Relaxed structures: P2/c ZnWO4(110) on R-3c InF3(10-14)

1 cell of ZnWO4(110) on 1 of InF3(10-14), with [001] along [1-210]; the film is strained by +4.4% and +3.5% in the plane and −4.1% along its normal. The learned potential PET-MAD placed the film on the substrate, for up to three pairs of terminations. DFT then relaxed up to 6 Å on each side of the interface, with the rest of the substrate held and the rest of the film rigid, and the same atoms of each slab alone.

The interface (42 F, 14 In, 40 O, 10 W and 10 Zn atoms), relaxed in r2SCAN+rVV10:
116
Lattice="5.0827 0 0 0 7.6715 0 0 0 51.2" pbc="T T F"
F 1.116 3.408 6.863
F 3.954 7.295 6.901
In 0.065 2.79 8.368
In 5.019 6.635 8.378
F 0.828 0.858 8.497
F 4.273 4.696 8.472
F 3.441 2.084 9.286
F 1.65 5.92 9.285
F 0.933 3.143 10.222
F 4.158 6.971 10.237
F 1.75 0.426 11.214
In 2.567 2.33 11.191
F 3.331 4.262 11.208
In 2.513 6.166 11.193
F 4.245 1.588 12.135
F 0.838 5.421 12.135
F 1.673 2.641 13.048
F 3.409 6.476 13.048
In 0 1.873 14.016
F 4.277 3.791 14.016
In 0 5.709 14.016
F 0.805 7.627 14.016
F 3.409 1.105 14.984
F 1.673 4.941 14.984
F 0.868 2.172 15.883
F 4.215 6.008 15.883
In 2.541 1.405 16.851
F 3.347 3.323 16.851
In 2.541 5.24 16.851
F 1.736 7.158 16.851
F 4.215 0.637 17.819
F 0.868 4.473 17.819
F 1.673 1.704 18.718
F 3.409 5.54 18.718
In 0 0.936 19.686
F 4.277 2.854 19.686
In 0 4.772 19.686
F 0.805 6.69 19.686
F 3.409 0.169 20.654
F 1.673 4.004 20.654
F 0.913 1.233 21.514
F 4.162 5.052 21.535
In 2.623 0.507 22.51
F 3.328 2.459 22.509
In 2.455 4.335 22.548
F 1.77 6.299 22.525
F 4.221 7.518 23.686
F 0.84 3.912 23.819
F 1.534 1.13 24.137
F 3.437 4.737 24.315
F 3.747 1.792 25.448
F 1.253 6.086 25.394
In 0.192 0.368 25.453
In 4.965 4.482 25.649
F 1.032 2.817 26.239
F 4.013 6.503 26.232
O 1.783 0.539 26.87
O 3.355 3.824 26.919
W 2.737 2.148 27.317
Zn 2.339 6.311 27.291
O 0.742 5.196 27.824
O 4.193 1.343 27.933
O 1.862 2.461 28.863
O 3.511 6.23 28.949
W 0.04 5.217 29.499
Zn 0.183 1.404 29.555
O 4.361 3.64 29.675
O 1.08 7.247 29.656
O 3.382 0.881 30.534
O 1.617 4.938 30.461
W 2.65 6.955 30.643
Zn 2.557 3.118 30.684
O 4.256 5.956 31.223
O 0.805 2.095 31.352
O 1.914 6.967 32.304
O 3.544 3.116 32.421
W 0.085 2.098 33.019
Zn 0.158 6.019 32.964
O 4.39 0.52 33.142
O 1.086 4.162 33.157
O 1.665 1.819 33.947
O 3.442 5.453 33.959
W 2.663 3.877 34.087
Zn 2.591 7.631 34.143
O 4.291 2.86 34.682
O 0.837 6.683 34.803
O 1.939 3.886 35.76
O 3.568 0.035 35.877
Zn 0.182 2.938 36.42
W 0.109 6.688 36.475
O 1.11 1.081 36.613
O 4.415 5.11 36.598
O 3.467 2.372 37.415
O 1.689 6.409 37.404
W 2.688 0.795 37.543
Zn 2.615 4.55 37.599
O 4.315 7.45 38.138
O 0.861 3.601 38.259
O 1.968 0.799 39.208
O 3.589 4.607 39.346
W 0.103 3.616 39.901
Zn 0.218 7.461 39.889
O 4.432 2.035 40.046
O 1.165 5.634 40.093
O 3.521 6.946 40.908
Zn 2.565 1.445 41.028
O 1.64 3.306 40.952
W 2.74 5.377 41.064
O 4.345 4.342 41.627
O 0.881 0.478 41.676
O 2.052 5.34 42.709
O 3.382 1.38 42.76
Zn 0.673 4.08 42.991
W 5.055 0.962 43.193
O 0.661 2.477 43.911
O 5.05 7.327 44.303

The strained slab of P2/c ZnWO4(110) alone (40 O, 10 W and 10 Zn atoms), relaxed in r2SCAN+rVV10:
60
Lattice="5.0827 0 0 0 7.6715 0 0 0 32" pbc="T T F"
O 2.839 3.232 6.967
O 2.142 0.413 7.351
W 2.837 1.924 8.075
Zn 2.155 6.471 8.266
O 4.511 1.515 8.521
O 0.783 5.201 8.566
O 1.931 2.412 9.594
O 3.564 6.221 9.644
W 0.081 5.185 10.205
Zn 0.249 1.433 10.256
O 1.174 7.246 10.321
O 4.377 3.619 10.362
O 3.46 0.849 11.235
O 1.654 4.933 11.191
Zn 2.595 3.105 11.382
W 2.708 6.936 11.38
O 4.303 5.948 11.932
O 0.841 2.088 12.075
O 1.948 6.965 13.021
O 3.577 3.114 13.138
W 0.118 2.095 13.737
Zn 0.191 6.017 13.681
O 4.423 0.517 13.859
O 1.119 4.16 13.874
O 1.698 1.816 14.665
O 3.476 5.451 14.677
W 2.697 3.874 14.805
Zn 2.624 7.628 14.861
O 4.324 2.857 15.4
O 0.87 6.68 15.521
O 1.972 3.884 16.478
O 3.601 0.033 16.595
Zn 0.215 2.936 17.138
W 0.142 6.686 17.193
O 1.144 1.079 17.33
O 4.448 5.107 17.315
O 3.5 2.369 18.133
O 1.722 6.406 18.121
W 2.721 0.793 18.261
Zn 2.648 4.547 18.317
O 4.348 7.447 18.856
O 0.894 3.599 18.977
O 2.001 0.796 19.926
O 3.622 4.604 20.064
W 0.137 3.614 20.619
Zn 0.252 7.459 20.607
O 4.465 2.032 20.764
O 1.198 5.632 20.811
O 3.554 6.944 21.625
Zn 2.598 1.443 21.746
O 1.673 3.304 21.67
W 2.773 5.375 21.782
O 4.378 4.34 22.345
O 0.914 0.476 22.394
O 2.085 5.338 23.427
O 3.416 1.377 23.478
Zn 0.706 4.078 23.709
W 0.005 0.96 23.91
O 0.695 2.474 24.629
O 0.001 7.325 25.02

The interface (42 F, 14 In, 40 O, 10 W and 10 Zn atoms), relaxed in r2SCAN+rVV10:
116
Lattice="5.0827 0 0 0 7.6715 0 0 0 51.84" pbc="T T F"
F 1.116 3.408 6.696
F 3.954 7.295 6.734
In 0.065 2.79 8.201
In 5.019 6.635 8.211
F 0.828 0.858 8.33
F 4.273 4.696 8.305
F 3.441 2.084 9.119
F 1.65 5.92 9.118
F 0.933 3.143 10.055
F 4.158 6.971 10.07
F 1.75 0.426 11.047
In 2.567 2.33 11.024
F 3.331 4.262 11.041
In 2.513 6.166 11.026
F 4.245 1.588 11.968
F 0.838 5.421 11.968
F 1.673 2.641 12.881
F 3.409 6.476 12.881
In 0 1.873 13.849
F 4.277 3.791 13.849
In 0 5.709 13.849
F 0.805 7.627 13.849
F 3.409 1.105 14.818
F 1.673 4.941 14.818
F 0.868 2.172 15.716
F 4.215 6.008 15.716
In 2.541 1.405 16.684
F 3.347 3.323 16.684
In 2.541 5.24 16.684
F 1.736 7.158 16.684
F 4.215 0.637 17.652
F 0.868 4.473 17.652
F 1.673 1.704 18.551
F 3.409 5.54 18.551
In 0 0.936 19.519
F 4.277 2.854 19.519
In 0 4.772 19.519
F 0.805 6.69 19.519
F 3.409 0.169 20.487
F 1.673 4.004 20.487
F 0.842 1.201 21.414
F 4.243 5.066 21.389
F 3.243 2.414 22.16
In 2.545 4.341 22.338
F 1.747 6.244 22.27
In 2.558 0.473 22.352
F 4.216 7.464 23.412
F 0.959 3.731 23.551
F 3.415 4.814 24.155
F 1.741 0.516 24.277
F 3.932 2.164 24.632
In 4.997 0.492 25.214
In 4.952 3.972 25.283
F 0.278 6.072 25.612
F 0.864 2.279 26.099
O 3.601 3.742 26.849
F 3.999 0.455 27.048
O 1.343 4.691 27.906
W 2.889 3.701 28.452
O 2.149 2.068 28.603
O 3.926 5.783 28.641
Zn 2.994 7.609 28.596
O 1.206 7.104 29.23
O 4.53 3.467 29.404
W 0.463 5.479 29.458
Zn 0.462 1.776 29.685
O 3.895 0.691 30.226
O 2.1 4.479 30.17
O 4.95 5.549 31.197
O 1.546 1.663 31.333
Zn 3.223 4.573 31.809
W 3.172 0.66 31.925
O 2.398 6.751 32.005
O 4.17 2.692 32.058
O 4.748 0.35 32.846
O 1.444 3.985 32.858
W 0.664 2.408 32.986
Zn 0.592 6.162 33.042
O 2.292 1.391 33.581
O 3.92 5.214 33.702
O 5.022 2.418 34.658
O 1.569 6.238 34.776
Zn 3.266 1.47 35.319
W 3.193 5.22 35.374
O 2.416 3.642 35.496
O 4.194 7.284 35.511
O 1.468 0.903 36.314
O 4.773 4.94 36.302
W 0.689 6.998 36.442
Zn 0.616 3.081 36.498
O 2.316 5.981 37.037
O 3.945 2.133 37.158
O 5.047 7.008 38.115
O 1.593 3.157 38.232
W 3.217 2.139 38.83
Zn 3.29 6.06 38.775
O 2.44 0.56 38.953
O 4.218 4.203 38.968
O 4.793 1.86 39.757
O 1.491 5.453 39.805
W 0.706 3.878 39.886
Zn 0.671 7.663 40.005
O 2.336 2.886 40.476
O 4.063 6.699 40.626
O 1.814 0.076 41.602
O 5.05 3.849 41.586
Zn 3.321 2.766 42.185
W 3.359 6.9 42.318
O 4.34 1.09 42.501
O 2.756 5.186 42.574
Zn 0.902 4.909 42.91
O 1.679 2.502 43.264
O 5.022 6.53 43.272
W 0.895 0.873 43.594
O 2.41 7.519 43.955
O 0.226 1.096 45.133

The strained slab of P2/c ZnWO4(110) alone (40 O, 10 W and 10 Zn atoms), relaxed in r2SCAN+rVV10:
60
Lattice="5.0827 0 0 0 7.6715 0 0 0 32" pbc="T T F"
O 3.714 3.457 6.772
O 1.517 4.718 7.94
W 3.034 3.693 8.305
O 2.248 2.07 8.635
O 3.986 5.685 8.631
Zn 3.021 7.301 8.986
O 1.165 7.033 9.337
O 4.676 3.467 9.407
W 0.57 5.312 9.589
Zn 0.6 1.781 9.721
O 3.945 0.7 10.318
O 2.11 4.469 10.303
O 4.943 5.528 11.28
O 1.588 1.669 11.428
Zn 3.26 4.549 11.906
W 3.213 0.673 12.021
O 4.208 2.691 12.146
O 2.427 6.769 12.093
O 4.785 0.352 12.94
O 1.48 3.987 12.952
W 0.701 2.41 13.08
Zn 0.628 6.165 13.136
O 2.328 1.394 13.675
O 3.957 5.216 13.796
O 5.059 2.42 14.753
O 1.606 6.241 14.87
Zn 3.302 1.472 15.413
W 3.229 5.222 15.468
O 2.452 3.644 15.591
O 4.231 7.287 15.606
O 1.504 0.906 16.408
O 4.809 4.943 16.396
W 0.725 7.001 16.536
Zn 0.652 3.084 16.592
O 2.353 5.984 17.131
O 3.981 2.135 17.252
O 0.001 7.01 18.209
O 1.63 3.159 18.326
W 3.254 2.141 18.924
Zn 3.327 6.062 18.869
O 2.476 0.563 19.047
O 4.255 4.205 19.062
O 4.83 1.862 19.851
O 1.527 5.455 19.9
W 0.743 3.881 19.98
Zn 0.708 7.666 20.099
O 2.372 2.888 20.57
O 4.1 6.701 20.72
O 1.851 0.078 21.696
O 0.004 3.851 21.68
Zn 3.358 2.768 22.279
W 3.395 6.903 22.412
O 4.377 1.093 22.595
O 2.793 5.188 22.668
Zn 0.938 4.911 23.004
O 1.716 2.505 23.358
O 5.058 6.533 23.366
W 0.931 0.875 23.688
O 2.447 7.521 24.05
O 0.263 1.098 25.228
